Relaxed surfaces of YRh5 (P6/mmm)

Miller indices refer to the conventional cell with roughly a = 5.1 Å, c = 4.3 Å. A slab's termination, or an adsorbate's site, needn't be the most stable one. Unless it was free, the lattice is the bulk crystal's, which may come from another functional.

A (0001) slab (10 Rh and 2 Y atoms), relaxed in RPBE with the first 6 atoms held:
12
Lattice="5.2583 0 0 -2.6291 4.5538 0 0 0 21.8239" pbc="T T F"
Rh 2.629 0 9.825
Rh -1.315 2.277 9.825
Rh 1.315 2.277 9.825
Y 0 0 11.999
Rh 2.629 1.518 11.999
Rh 0 3.036 11.999
Rh 2.629 1.518 7.606
Rh 0 3.036 7.606
Y 0 0 8.183
Rh 2.629 0 14.13
Rh -1.315 2.277 14.13
Rh 1.315 2.277 14.13

A (0001) slab (10 Rh and 2 Y atoms), relaxed in RPBE with the first 6 atoms held:
12
Lattice="5.2583 0 0 -2.6291 4.5538 0 0 0 21.8239" pbc="T T F"
Rh 2.629 1.518 6.356
Rh 0 3.036 6.356
Y 0 0 6.933
Rh 2.629 0 8.575
Rh -1.315 2.277 8.575
Rh 1.315 2.277 8.575
Rh 2.629 1.518 10.726
Rh 0 3.036 10.726
Y 0 0 11.017
Rh 2.629 0 12.875
Rh -1.315 2.277 12.875
Rh 1.315 2.277 12.875

A (0001) slab with H added as an adsorbate (1 H, 30 Rh and 6 Y atoms), relaxed in RPBE with the first 18 atoms held:
37
Lattice="0 9.1076 0 -7.8874 4.5538 0 0 0 21.8239" pbc="T T F"
Rh -3.944 2.277 6.444
Rh -1.315 2.277 6.444
Rh -5.258 4.554 6.444
Rh 0 4.554 6.444
Rh -6.573 6.831 6.444
Rh -3.944 6.831 6.444
Rh -1.315 6.831 6.444
Rh -2.629 9.108 6.444
Rh -6.573 11.384 6.444
Y 0 0 8.575
Rh -2.629 1.518 8.575
Rh -5.258 3.036 8.575
Rh 0 3.036 8.575
Y -2.629 4.554 8.575
Rh -5.258 6.072 8.575
Rh 0 6.072 8.575
Rh -2.629 7.59 8.575
Y -5.258 9.108 8.575
Rh -3.944 2.276 10.716
Rh -6.57 6.836 10.7
Rh -3.939 6.843 10.723
Rh -1.311 6.836 10.704
Rh -7.879 9.118 10.723
Rh -1.295 2.272 10.791
Rh -5.272 4.569 10.791
Rh -2.586 9.108 10.77
Rh -6.594 11.421 10.77
Y -2.672 4.479 12.414
Y -7.877 4.572 12.378
Y -5.21 9.192 12.386
Rh -0.167 6.002 12.95
Rh -5.263 6.298 12.954
Rh -2.606 7.41 12.95
Rh -7.689 7.699 12.954
Rh -2.738 10.673 13.001
Rh -5.163 12.073 13.001
H -3.698 2.703 14.003

A (0001) slab with H added as an adsorbate (1 H, 30 Rh and 6 Y atoms), relaxed in RPBE with the first 18 atoms held:
37
Lattice="0 9.1076 0 -7.8874 4.5538 0 0 0 21.8239" pbc="T T F"
Rh -3.944 2.277 6.444
Rh -1.315 2.277 6.444
Rh -5.258 4.554 6.444
Rh 0 4.554 6.444
Rh -6.573 6.831 6.444
Rh -3.944 6.831 6.444
Rh -1.315 6.831 6.444
Rh -2.629 9.108 6.444
Rh -6.573 11.384 6.444
Y 0 0 8.575
Rh -2.629 1.518 8.575
Rh -5.258 3.036 8.575
Rh 0 3.036 8.575
Y -2.629 4.554 8.575
Rh -5.258 6.072 8.575
Rh 0 6.072 8.575
Rh -2.629 7.59 8.575
Y -5.258 9.108 8.575
Rh -6.573 6.831 10.72
Rh -1.313 6.833 10.701
Rh -2.629 9.108 10.723
Rh -6.573 11.384 10.723
Rh -3.945 11.382 10.701
Rh -1.335 2.296 10.78
Rh -5.231 4.546 10.78
Rh -0.027 4.562 10.78
Rh -3.923 6.811 10.78
Y -7.841 4.634 12.405
Y -2.629 4.554 12.38
Y -5.305 9.027 12.405
Rh -5.355 6.128 12.996
Rh -0.017 6.286 12.953
Rh -7.79 7.534 12.996
Rh -2.435 7.682 12.953
Rh -2.824 10.533 12.953
Rh -5.241 11.929 12.953
H -6.573 6.831 14.092

A (0001) slab with H added as an adsorbate (1 H, 30 Rh and 6 Y atoms), relaxed in RPBE with the first 18 atoms held:
37
Lattice="0 9.1076 0 -7.8874 4.5538 0 0 0 21.8239" pbc="T T F"
Rh -2.629 1.518 6.356
Rh -5.258 3.036 6.356
Rh 0 3.036 6.356
Rh -5.258 6.072 6.356
Rh 0 6.072 6.356
Rh -2.629 7.59 6.356
Y 0 0 6.933
Y -2.629 4.554 6.933
Y -5.258 9.108 6.933
Rh -3.944 2.277 8.575
Rh -1.315 2.277 8.575
Rh -5.258 4.554 8.575
Rh 0 4.554 8.575
Rh -6.573 6.831 8.575
Rh -3.944 6.831 8.575
Rh -1.315 6.831 8.575
Rh -2.629 9.108 8.575
Rh -6.573 11.384 8.575
Rh -2.629 1.518 10.713
Rh -5.343 3.085 10.726
Rh -5.258 6.072 10.73
Rh 0 6.072 10.73
Rh -2.629 7.491 10.726
Rh -7.802 7.639 10.726
Y -0.059 0.034 10.998
Y -2.629 4.486 10.998
Y -5.199 9.141 10.998
Rh -3.958 2.285 12.832
Rh -1.301 2.285 12.832
Rh -2.629 9.092 12.832
Rh -5.397 4.565 12.896
Rh -3.884 6.704 12.896
Rh -1.374 6.704 12.896
Rh -6.493 6.945 12.896
Rh -7.748 9.119 12.896
Rh -6.652 11.499 12.896
H -2.629 1.518 13.905

A (0001) slab with H added as an adsorbate (1 H, 30 Rh and 6 Y atoms), relaxed in RPBE with the first 18 atoms held:
37
Lattice="0 9.1076 0 -7.8874 4.5538 0 0 0 21.8239" pbc="T T F"
Rh -2.629 1.518 6.356
Rh -5.258 3.036 6.356
Rh 0 3.036 6.356
Rh -5.258 6.072 6.356
Rh 0 6.072 6.356
Rh -2.629 7.59 6.356
Y 0 0 6.933
Y -2.629 4.554 6.933
Y -5.258 9.108 6.933
Rh -3.944 2.277 8.575
Rh -1.315 2.277 8.575
Rh -5.258 4.554 8.575
Rh 0 4.554 8.575
Rh -6.573 6.831 8.575
Rh -3.944 6.831 8.575
Rh -1.315 6.831 8.575
Rh -2.629 9.108 8.575
Rh -6.573 11.384 8.575
Rh -2.64 1.525 10.744
Y -2.598 4.554 10.694
Rh -2.64 7.582 10.744
Y -5.26 9.108 10.742
Rh -5.248 3.053 10.75
Rh -5.248 6.054 10.75
Rh -7.882 7.59 10.753
Y -0.016 9.108 10.759
Rh -7.882 10.625 10.753
Rh -1.506 2.58 12.86
Rh -4.852 4.554 12.931
Rh -6.737 6.512 12.874
Rh -1.506 6.527 12.86
Rh -4.127 7.12 12.872
Rh -7.549 9.108 12.876
Rh -2.353 9.108 12.864
Rh -4.127 11.095 12.872
Rh -6.737 11.703 12.874
H -6.602 4.554 13.193

A (0001) slab (30 Rh and 6 Y atoms), relaxed in RPBE with the first 18 atoms held:
36
Lattice="0 9.1076 0 -7.8874 4.5538 0 0 0 21.8239" pbc="T T F"
Rh -2.629 1.518 6.356
Rh -5.258 3.036 6.356
Rh 0 3.036 6.356
Rh -5.258 6.072 6.356
Rh 0 6.072 6.356
Rh -2.629 7.59 6.356
Y 0 0 6.933
Y -2.629 4.554 6.933
Y -5.258 9.108 6.933
Rh -3.944 2.277 8.575
Rh -1.315 2.277 8.575
Rh -5.258 4.554 8.575
Rh 0 4.554 8.575
Rh -6.573 6.831 8.575
Rh -3.944 6.831 8.575
Rh -1.315 6.831 8.575
Rh -2.629 9.108 8.575
Rh -6.573 11.384 8.575
Rh -2.629 1.52 10.742
Rh -5.262 3.041 10.744
Rh -5.262 6.066 10.744
Rh -7.885 7.588 10.744
Rh -2.629 7.588 10.742
Rh -7.885 10.627 10.744
Y -2.626 4.554 10.783
Y -5.257 9.108 10.782
Y -0.006 9.108 10.786
Rh -1.471 2.545 12.869
Rh -4.941 4.554 12.871
Rh -6.725 6.563 12.871
Rh -1.471 6.562 12.869
Rh -4.1 7.097 12.869
Rh -7.581 9.108 12.868
Rh -2.333 9.108 12.869
Rh -4.1 11.118 12.869
Rh -6.725 11.652 12.871

A (0001) slab (30 Rh and 6 Y atoms), relaxed in RPBE with the first 18 atoms held:
36
Lattice="0 9.1076 0 -7.8874 4.5538 0 0 0 21.8239" pbc="T T F"
Rh -3.944 2.277 6.444
Rh -1.315 2.277 6.444
Rh -5.258 4.554 6.444
Rh 0 4.554 6.444
Rh -6.573 6.831 6.444
Rh -3.944 6.831 6.444
Rh -1.315 6.831 6.444
Rh -2.629 9.108 6.444
Rh -6.573 11.384 6.444
Y 0 0 8.575
Rh -2.629 1.518 8.575
Rh -5.258 3.036 8.575
Rh 0 3.036 8.575
Y -2.629 4.554 8.575
Rh -5.258 6.072 8.575
Rh 0 6.072 8.575
Rh -2.629 7.59 8.575
Y -5.258 9.108 8.575
Rh -3.944 2.277 10.708
Rh -0.001 4.555 10.736
Rh -6.577 6.824 10.706
Rh -3.942 6.83 10.736
Rh -1.311 6.837 10.705
Rh -1.305 2.271 10.774
Rh -5.268 4.559 10.774
Rh -2.618 9.103 10.769
Rh -6.582 11.392 10.769
Y 0.001 0.001 12.38
Y -2.648 4.522 12.389
Y -5.242 9.135 12.389
Rh -0.133 6.037 12.965
Rh -5.287 6.215 12.965
Rh -2.593 7.457 12.965
Rh -7.749 7.636 12.965
Rh -2.717 10.663 12.969
Rh -5.182 12.086 12.969

A (0001) slab with CH3 added as an adsorbate (1 C, 3 H, 30 Rh and 6 Y atoms), relaxed in RPBE with the first 18 atoms held:
40
Lattice="0 9.1076 0 -7.8874 4.5538 0 0 0 21.8239" pbc="T T F"
Rh -2.629 1.518 6.356
Rh -5.258 3.036 6.356
Rh 0 3.036 6.356
Rh -5.258 6.072 6.356
Rh 0 6.072 6.356
Rh -2.629 7.59 6.356
Y 0 0 6.933
Y -2.629 4.554 6.933
Y -5.258 9.108 6.933
Rh -3.944 2.277 8.575
Rh -1.315 2.277 8.575
Rh -5.258 4.554 8.575
Rh 0 4.554 8.575
Rh -6.573 6.831 8.575
Rh -3.944 6.831 8.575
Rh -1.315 6.831 8.575
Rh -2.629 9.108 8.575
Rh -6.573 11.384 8.575
Rh -2.579 1.49 10.729
Rh -5.262 6.155 10.743
Rh -7.862 7.6 10.747
Rh -2.657 7.593 10.734
Y -2.647 4.539 10.766
Y -5.242 9.143 10.811
Rh -7.877 10.562 10.756
Rh -5.285 12.133 10.751
Y -7.855 13.639 10.8
Rh -3.725 2.485 12.825
Rh -1.223 7.056 12.832
Rh -1.128 1.98 12.857
Rh -5.43 4.513 12.916
Rh -0.333 4.534 12.878
Rh -3.794 6.549 12.88
Rh -6.416 7.094 12.883
Rh -2.919 9.089 12.882
Rh -6.503 11.205 12.94
C -6.084 3.584 14.701
H -6.382 11.59 14.846
H -6.945 4.171 15.047
H -5.224 3.691 15.38

A (0001) slab with CH3 added as an adsorbate (1 C, 3 H, 30 Rh and 6 Y atoms), relaxed in RPBE with the first 18 atoms held:
40
Lattice="0 9.1076 0 -7.8874 4.5538 0 0 0 21.8239" pbc="T T F"
Rh -2.629 1.518 6.356
Rh -5.258 3.036 6.356
Rh 0 3.036 6.356
Rh -5.258 6.072 6.356
Rh 0 6.072 6.356
Rh -2.629 7.59 6.356
Y 0 0 6.933
Y -2.629 4.554 6.933
Y -5.258 9.108 6.933
Rh -3.944 2.277 8.575
Rh -1.315 2.277 8.575
Rh -5.258 4.554 8.575
Rh 0 4.554 8.575
Rh -6.573 6.831 8.575
Rh -3.944 6.831 8.575
Rh -1.315 6.831 8.575
Rh -2.629 9.108 8.575
Rh -6.573 11.384 8.575
Rh -2.631 1.52 10.728
Rh 0 2.934 10.731
Rh -5.167 3.086 10.731
Rh -5.256 6.073 10.728
Rh 0 6.072 10.7
Rh -2.72 7.639 10.731
Y -2.555 4.597 11.004
Y 0 9.022 11
Y -5.333 9.15 11.004
Rh -1.33 6.84 12.849
Rh -6.557 11.394 12.849
Rh -1.254 2.141 12.892
Rh -3.856 2.398 12.894
Rh 0 4.535 12.85
Rh -5.114 4.568 12.891
Rh -6.633 6.694 12.892
Rh -4.031 6.951 12.894
Rh -2.773 9.122 12.891
C 0 6.072 14.538
H 0 5.04 14.97
H -0.893 6.586 14.975
H -6.995 11.14 14.975

A (0001) slab with CH3 added as an adsorbate (1 C, 3 H, 30 Rh and 6 Y atoms), relaxed in RPBE with the first 18 atoms held:
40
Lattice="0 9.1076 0 -7.8874 4.5538 0 0 0 21.8239" pbc="T T F"
Rh -3.944 2.277 6.444
Rh -1.315 2.277 6.444
Rh -5.258 4.554 6.444
Rh 0 4.554 6.444
Rh -6.573 6.831 6.444
Rh -3.944 6.831 6.444
Rh -1.315 6.831 6.444
Rh -2.629 9.108 6.444
Rh -6.573 11.384 6.444
Y 0 0 8.575
Rh -2.629 1.518 8.575
Rh -5.258 3.036 8.575
Rh 0 3.036 8.575
Y -2.629 4.554 8.575
Rh -5.258 6.072 8.575
Rh 0 6.072 8.575
Rh -2.629 7.59 8.575
Y -5.258 9.108 8.575
Rh -1.313 2.272 10.717
Rh -5.253 4.555 10.717
Rh -6.569 6.833 10.701
Rh -1.317 6.832 10.715
Rh -3.944 11.38 10.701
Rh -3.965 6.858 10.788
Rh -7.853 9.095 10.8
Rh -2.664 9.112 10.788
Rh -6.545 11.361 10.8
Y -2.584 4.605 12.363
Y -0.022 9.043 12.363
Y -5.272 9.115 12.382
Rh -2.632 1.71 12.952
Rh -5.05 3.152 12.957
Rh -5.426 5.979 12.952
Rh -0.199 6.187 13.029
Rh -7.884 7.352 12.957
Rh -2.525 7.53 13.018
C -1.209 6.77 14.839
H -2.196 7.34 14.962
H -1.38 5.836 15.398
H -0.486 7.385 15.398

A (0001) slab with CH3 added as an adsorbate (1 C, 3 H, 30 Rh and 6 Y atoms), relaxed in RPBE with the first 18 atoms held:
40
Lattice="0 9.1076 0 -7.8874 4.5538 0 0 0 21.8239" pbc="T T F"
Rh -3.944 2.277 6.444
Rh -1.315 2.277 6.444
Rh -5.258 4.554 6.444
Rh 0 4.554 6.444
Rh -6.573 6.831 6.444
Rh -3.944 6.831 6.444
Rh -1.315 6.831 6.444
Rh -2.629 9.108 6.444
Rh -6.573 11.384 6.444
Y 0 0 8.575
Rh -2.629 1.518 8.575
Rh -5.258 3.036 8.575
Rh 0 3.036 8.575
Y -2.629 4.554 8.575
Rh -5.258 6.072 8.575
Rh 0 6.072 8.575
Rh -2.629 7.59 8.575
Y -5.258 9.108 8.575
Rh -5.243 4.555 10.743
Rh -3.937 6.817 10.743
Rh -1.306 6.843 10.743
Rh -2.645 9.109 10.743
Rh -6.582 11.397 10.743
Rh -3.95 11.37 10.743
Rh -1.314 2.277 10.758
Rh 0 4.553 10.758
Rh -6.573 6.831 10.758
Y 0 0.035 12.392
Y -2.599 4.536 12.392
Y -5.289 9.09 12.392
Rh -5.258 3.036 12.95
Rh -5.255 6.07 12.96
Rh 0 6.076 12.96
Rh -2.629 7.59 12.95
Rh -2.632 10.624 12.96
Rh 0 3.036 13.091
C 0 3.036 15.188
H -0.881 2.494 15.566
H -0.029 4.069 15.566
H -6.978 7.098 15.566

A (0001) slab (30 Rh and 6 Y atoms), relaxed in RPBE with the first 18 atoms held:
36
Lattice="0 9.1076 0 -7.8874 4.5538 0 0 0 21.8239" pbc="T T F"
Rh -3.944 2.277 6.444
Rh -1.315 2.277 6.444
Rh -5.258 4.554 6.444
Rh 0 4.554 6.444
Rh -6.573 6.831 6.444
Rh -3.944 6.831 6.444
Rh -1.315 6.831 6.444
Rh -2.629 9.108 6.444
Rh -6.573 11.384 6.444
Y 0 0 8.575
Rh -2.629 1.518 8.575
Rh -5.258 3.036 8.575
Rh 0 3.036 8.575
Y -2.629 4.554 8.575
Rh -5.258 6.072 8.575
Rh 0 6.072 8.575
Rh -2.629 7.59 8.575
Y -5.258 9.108 8.575
Rh -1.314 2.276 10.729
Rh -5.257 4.554 10.729
Rh -6.565 6.844 10.706
Rh -1.315 6.831 10.705
Rh -3.951 11.371 10.706
Rh -3.953 6.838 10.775
Rh -7.876 9.102 10.779
Rh -2.64 9.112 10.775
Rh -6.562 11.377 10.779
Y -2.604 4.585 12.381
Y -5.263 9.11 12.372
Y -0.014 9.071 12.381
Rh -2.65 1.671 12.961
Rh -5.092 3.107 12.963
Rh -5.401 6.014 12.961
Rh -0.11 6.135 12.972
Rh -7.866 7.411 12.963
Rh -2.541 7.539 12.97
